Relaxed structures from a DFT study of OH adsorbed on fluorinated β-Ga2O3(010), with 2.9 terminal F and 8.7 bridging F per nm²

They can include metastable forms and reference structures, such as a clean host or a free molecule. Learned potentials proposed many of the starting structures, and made any amorphous part.

A slab (F32Ga48HO57, net moment 1 μB), relaxed in r2SCAN+rVV10 with the first 48 atoms held:
138
Lattice="11.595 0 0 -2.9132 11.8541 0 0 0 27" pbc="T T F"
F 0.421 1.846 5.002
F 6.207 1.847 5.006
F 2.45 10.017 5.001
F 8.243 10.016 5
F 1.438 5.93 5.186
F 7.235 5.929 5.186
F 4.337 5.929 5.371
F 10.134 5.93 5.371
Ga 0.072 5.023 6.224
Ga 5.868 5.022 6.224
Ga 2.802 6.839 6.224
Ga 8.6 6.838 6.224
F 1.545 0.019 6.572
F 7.342 0.02 6.572
Ga 1.179 1.976 6.566
Ga 6.975 1.976 6.567
O 1.456 3.825 6.609
F 4.438 3.794 6.647
O 7.253 3.825 6.608
F 10.237 3.793 6.646
O 1.418 8.035 6.608
O 7.216 8.034 6.609
F -1.565 8.067 6.646
F 4.232 8.066 6.645
Ga 1.692 9.885 6.566
Ga 7.489 9.884 6.566
F 1.327 11.842 6.574
F 7.125 11.844 6.573
O 0.003 5.939 7.832
O 2.871 5.923 7.832
O 5.801 5.938 7.832
O 8.669 5.922 7.832
O 2.711 2.022 7.922
O 8.508 2.022 7.923
Ga 2.882 4.02 7.894
Ga 8.68 4.019 7.893
Ga -0.009 7.841 7.893
Ga 5.79 7.84 7.894
O 0.161 9.838 7.921
O 5.959 9.839 7.92
Ga 4.268 1.071 8.055
Ga 10.066 1.071 8.054
O 0.104 1.823 8.086
O 5.9 1.823 8.087
O 2.77 10.037 8.085
O 8.567 10.038 8.085
Ga -1.396 10.79 8.053
Ga 4.402 10.79 8.053
Ga -0.031 4.847 9.317
Ga 5.763 4.848 9.32
Ga 2.912 7.012 9.322
Ga 8.704 7.013 9.32
O 4.159 3.97 9.373
O 9.958 3.968 9.37
O -1.285 7.891 9.374
O 4.515 7.897 9.374
O 1.537 3.844 9.47
O 7.337 3.847 9.469
O 1.336 8.008 9.467
O 7.137 8.021 9.472
O 4.268 0.057 9.587
O 10.063 0.075 9.608
Ga 1.337 1.853 9.565
Ga 7.141 1.855 9.562
Ga 1.532 10 9.559
Ga 7.329 10.017 9.567
O -1.387 11.797 9.586
O 4.405 11.799 9.586
Ga 2.985 4.071 10.89
Ga 8.785 4.075 10.878
O 0.066 5.865 10.86
O 5.864 5.883 10.851
O 2.81 5.986 10.86
O 8.609 5.99 10.863
Ga -0.109 7.778 10.888
Ga 5.691 7.798 10.892
O 2.794 2.082 10.979
O 8.59 2.084 10.996
O 0.085 9.768 10.983
O 5.884 9.787 10.99
Ga 4.363 1.079 11.128
O 0.173 1.952 11.089
O 5.968 1.963 11.077
O 2.705 9.886 11.076
O 8.49 9.926 11.091
Ga -1.484 10.777 11.129
Ga 4.305 10.776 11.126
Ga 10.161 1.073 11.181
O 4.228 4.116 12.363
O 10.024 4.111 12.365
Ga 0.069 4.851 12.388
Ga 5.848 4.883 12.386
Ga 2.818 6.99 12.397
Ga 8.61 7.012 12.39
O -1.343 7.734 12.367
O 4.45 7.738 12.367
O 1.628 3.909 12.522
O 7.403 3.928 12.507
O 1.26 7.936 12.529
O 7.054 7.952 12.527
O 1.492 -0.001 12.619
O 7.254 0.007 12.614
Ga 1.455 1.9 12.565
Ga 7.237 1.908 12.559
Ga 1.428 9.941 12.555
Ga 7.233 9.975 12.59
O 1.425 11.842 12.615
O 10.131 0.032 12.718
O 2.886 2.105 13.84
F 5.689 2.147 13.804
F -0.065 2.151 13.805
Ga 8.893 3.979 13.831
F 2.981 9.704 13.805
O 5.795 9.746 13.842
F 8.795 9.684 13.778
O 8.634 2.139 13.861
Ga 3.155 3.95 13.88
F 0.088 5.919 13.88
F 2.786 5.911 13.88
F 5.898 5.941 13.882
F 8.585 5.915 13.879
Ga -0.261 7.888 13.881
Ga 5.529 7.903 13.883
O 0.017 9.733 13.851
Ga 4.268 0.905 14.225
Ga -1.354 10.931 14.23
Ga 4.397 10.937 14.218
Ga 10.057 0.954 14.36
F -2.782 11.787 15.099
F 2.866 11.852 15.072
F 0.038 11.844 15.266
F 5.677 11.833 15.278
F 3.888 4.093 15.457
F 9.644 4.143 15.457
F -1.008 7.731 15.45
F 4.78 7.756 15.451
H 10.049 2.81 15.985
O 10.217 1.81 16.139

A slab (F32Ga48HO57, net moment 1 μB), relaxed in r2SCAN+rVV10 with the first 48 atoms held:
138
Lattice="11.595 0 0 -2.9132 11.8541 0 0 0 27" pbc="T T F"
F 0.421 1.846 5.002
F 6.207 1.847 5.006
F 2.45 10.017 5.001
F 8.243 10.016 5
F 1.438 5.93 5.186
F 7.235 5.929 5.186
F 4.337 5.929 5.371
F 10.134 5.93 5.371
Ga 0.072 5.023 6.224
Ga 5.868 5.022 6.224
Ga 2.802 6.839 6.224
Ga 8.6 6.838 6.224
F 1.545 0.019 6.572
F 7.342 0.02 6.572
Ga 1.179 1.976 6.566
Ga 6.975 1.976 6.567
O 1.456 3.825 6.609
F 4.438 3.794 6.647
O 7.253 3.825 6.608
F 10.237 3.793 6.646
O 1.418 8.035 6.608
O 7.216 8.034 6.609
F -1.565 8.067 6.646
F 4.232 8.066 6.645
Ga 1.692 9.885 6.566
Ga 7.489 9.884 6.566
F 1.327 11.842 6.574
F 7.125 11.844 6.573
O 0.003 5.939 7.832
O 2.871 5.923 7.832
O 5.801 5.938 7.832
O 8.669 5.922 7.832
O 2.711 2.022 7.922
O 8.508 2.022 7.923
Ga 2.882 4.02 7.894
Ga 8.68 4.019 7.893
Ga -0.009 7.841 7.893
Ga 5.79 7.84 7.894
O 0.161 9.838 7.921
O 5.959 9.839 7.92
Ga 4.268 1.071 8.055
Ga 10.066 1.071 8.054
O 0.104 1.823 8.086
O 5.9 1.823 8.087
O 2.77 10.037 8.085
O 8.567 10.038 8.085
Ga -1.396 10.79 8.053
Ga 4.402 10.79 8.053
Ga -0.034 4.849 9.319
Ga 5.766 4.846 9.318
Ga 2.906 7.014 9.32
Ga 8.71 7.011 9.322
O 4.16 3.969 9.37
O 9.957 3.969 9.373
O -1.283 7.897 9.374
O 4.513 7.891 9.374
O 1.54 3.847 9.469
O 7.335 3.844 9.47
O 1.339 8.021 9.472
O 7.133 8.009 9.467
O 4.265 0.075 9.608
O 10.065 0.058 9.586
Ga 1.344 1.855 9.562
Ga 7.134 1.853 9.566
Ga 1.532 10.016 9.567
Ga 7.33 10 9.559
O -1.392 11.799 9.586
O 4.41 11.797 9.586
Ga 2.987 4.075 10.878
Ga 8.783 4.071 10.89
O 0.066 5.883 10.851
O 5.863 5.865 10.86
O 2.812 5.99 10.863
O 8.607 5.985 10.86
Ga -0.107 7.798 10.892
Ga 5.688 7.778 10.888
O 2.793 2.084 10.996
O 8.591 2.082 10.979
O 0.086 9.787 10.99
O 5.882 9.768 10.982
Ga 10.161 1.079 11.128
O 0.17 1.963 11.077
O 5.97 1.952 11.089
O 2.693 9.926 11.091
O 8.503 9.887 11.076
Ga -1.492 10.776 11.126
Ga 4.314 10.777 11.13
Ga 4.363 1.072 11.181
O 4.226 4.112 12.365
O 10.026 4.116 12.363
Ga 0.05 4.883 12.386
Ga 5.867 4.851 12.388
Ga 2.812 7.013 12.39
Ga 8.615 6.989 12.397
O -1.348 7.737 12.367
O 4.455 7.734 12.367
O 1.605 3.928 12.507
O 7.425 3.909 12.523
O 7.057 7.937 12.529
O 1.256 7.952 12.527
O 1.456 0.008 12.614
O 7.289 -0.001 12.619
Ga 1.439 1.908 12.559
Ga 7.252 1.9 12.565
Ga 7.226 9.941 12.555
Ga 1.434 9.975 12.59
O 7.222 11.842 12.615
O 4.333 0.032 12.719
F -0.108 2.147 13.804
O 8.683 2.105 13.84
F 5.732 2.151 13.804
Ga 3.095 3.979 13.831
O -0.003 9.745 13.842
F 2.997 9.684 13.779
F 8.778 9.704 13.805
O 2.837 2.14 13.861
Ga 8.952 3.95 13.88
F 0.101 5.941 13.882
F 2.788 5.916 13.879
F 5.885 5.919 13.88
F 8.583 5.911 13.88
Ga -0.269 7.903 13.883
Ga 5.536 7.888 13.881
O 5.814 9.733 13.85
Ga 10.065 0.904 14.225
Ga -1.4 10.937 14.218
Ga 4.443 10.931 14.23
Ga 4.26 0.954 14.361
F 3.015 11.787 15.099
F 8.662 11.852 15.072
F -0.122 11.833 15.277
F 5.835 11.844 15.266
F 3.847 4.145 15.456
F 9.686 4.093 15.457
F 4.789 7.732 15.45
F -1.019 7.755 15.451
H 4.252 2.811 15.985
O 4.415 1.811 16.139

A slab (F32Ga48HO57, net moment 1 μB), relaxed in r2SCAN+rVV10 with the first 48 atoms held:
138
Lattice="11.595 0 0 -2.9132 11.8541 0 0 0 27" pbc="T T F"
F 0.421 1.846 5.002
F 6.207 1.847 5.006
F 2.45 10.017 5.001
F 8.243 10.016 5
F 1.438 5.93 5.186
F 7.235 5.929 5.186
F 4.337 5.929 5.371
F 10.134 5.93 5.371
Ga 0.072 5.023 6.224
Ga 5.868 5.022 6.224
Ga 2.802 6.839 6.224
Ga 8.6 6.838 6.224
F 1.545 0.019 6.572
F 7.342 0.02 6.572
Ga 1.179 1.976 6.566
Ga 6.975 1.976 6.567
O 1.456 3.825 6.609
F 4.438 3.794 6.647
O 7.253 3.825 6.608
F 10.237 3.793 6.646
O 1.418 8.035 6.608
O 7.216 8.034 6.609
F -1.565 8.067 6.646
F 4.232 8.066 6.645
Ga 1.692 9.885 6.566
Ga 7.489 9.884 6.566
F 1.327 11.842 6.574
F 7.125 11.844 6.573
O 0.003 5.939 7.832
O 2.871 5.923 7.832
O 5.801 5.938 7.832
O 8.669 5.922 7.832
O 2.711 2.022 7.922
O 8.508 2.022 7.923
Ga 2.882 4.02 7.894
Ga 8.68 4.019 7.893
Ga -0.009 7.841 7.893
Ga 5.79 7.84 7.894
O 0.161 9.838 7.921
O 5.959 9.839 7.92
Ga 4.268 1.071 8.055
Ga 10.066 1.071 8.054
O 0.104 1.823 8.086
O 5.9 1.823 8.087
O 2.77 10.037 8.085
O 8.567 10.038 8.085
Ga -1.396 10.79 8.053
Ga 4.402 10.79 8.053
Ga -0.035 4.848 9.321
Ga 5.764 4.848 9.327
Ga 2.909 7.013 9.321
Ga 8.72 7.013 9.32
O 4.152 3.972 9.394
O 9.954 3.974 9.374
O -1.278 7.906 9.372
O 4.522 7.879 9.379
Ga 1.347 1.862 9.541
O 1.545 3.848 9.477
O 7.335 3.848 9.463
O 1.345 8.025 9.469
O 7.134 7.995 9.465
O 4.261 0.088 9.62
O 10.065 0.051 9.577
Ga 7.131 1.853 9.56
Ga 1.532 10.025 9.567
Ga 7.326 9.994 9.556
O -1.388 11.812 9.577
O 4.413 11.795 9.587
O 0.071 5.896 10.841
Ga 2.985 4.089 10.913
Ga 8.774 4.081 10.89
O 5.832 5.829 10.897
O 2.821 6.002 10.877
O 8.603 5.991 10.855
Ga -0.098 7.813 10.892
Ga 5.711 7.76 10.89
O 0.144 1.978 11.031
O 2.8 2.091 11.037
O 8.593 2.084 10.965
O 0.089 9.805 10.987
O 5.9 9.765 10.973
Ga 10.146 1.068 11.115
O 5.975 1.963 11.077
O 2.694 9.934 11.082
O 8.512 9.881 11.06
Ga -1.492 10.78 11.111
Ga 4.326 10.763 11.129
Ga 4.384 1.064 11.213
O 10.021 4.131 12.365
Ga 5.835 4.797 12.427
Ga 0.028 4.924 12.388
Ga 8.624 6.984 12.4
Ga 2.828 7.092 12.363
O -1.34 7.736 12.364
O 4.48 7.781 12.351
Ga 1.374 1.913 12.487
Ga 7.293 1.881 12.543
O 1.57 3.936 12.5
O 7.433 3.913 12.512
O 4.157 4.103 12.493
O 7.069 7.932 12.522
O 1.248 7.981 12.502
Ga 7.246 9.942 12.547
O 1.465 0.027 12.584
Ga 1.444 9.999 12.597
O 4.417 11.834 12.614
O 7.258 11.847 12.606
O 4.378 0.051 12.768
O 2.941 2.141 13.732
F 5.824 2.152 13.729
F 3.011 9.682 13.732
F -0.049 2.148 13.798
O 8.729 2.099 13.812
F 8.807 9.72 13.772
Ga 8.942 3.951 13.883
Ga 2.916 4.108 13.918
F 5.871 5.912 13.887
F 8.579 5.914 13.883
F 0.142 5.974 13.881
F 2.865 6.054 13.874
Ga -0.272 7.926 13.886
Ga 5.556 7.889 13.876
O 5.857 9.733 13.855
O 0.016 9.766 13.861
Ga 10.102 0.905 14.225
Ga 4.491 10.918 14.246
Ga -1.38 10.967 14.202
Ga 4.487 0.897 14.489
F 0.003 0.001 15.06
F 2.745 0.119 15.184
O 3.111 11.705 15.229
F 5.924 11.849 15.285
F -1.08 7.769 15.421
F 4.817 7.753 15.448
F 9.663 4.093 15.461
F 2.486 4.105 15.585
F 4.493 1.906 15.935
H 6.284 0.358 16.011
